Relaxed surfaces of Ta3As2 (I4/mmm)

Miller indices refer to the conventional cell with roughly a = 3.4 Å, c = 15.0 Å. A slab's termination, or an adsorbate's site, needn't be the most stable one. Unless it was free, the lattice is the bulk crystal's, which may come from another functional.

A (001) slab (4 As and 6 Ta atoms), relaxed in r2SCAN+rVV10:
10
Lattice="3.3734 0 0 0 3.3734 0 0 0 28.2065" pbc="T T F"
As 0 0 7.47
Ta 1.687 1.687 8.627
Ta 0 0 10.241
Ta 1.687 1.687 11.914
As 0 0 13.033
As 1.687 1.687 15.174
Ta 0 0 16.292
Ta 1.687 1.687 17.965
Ta 0 0 19.58
As 1.687 1.687 20.736
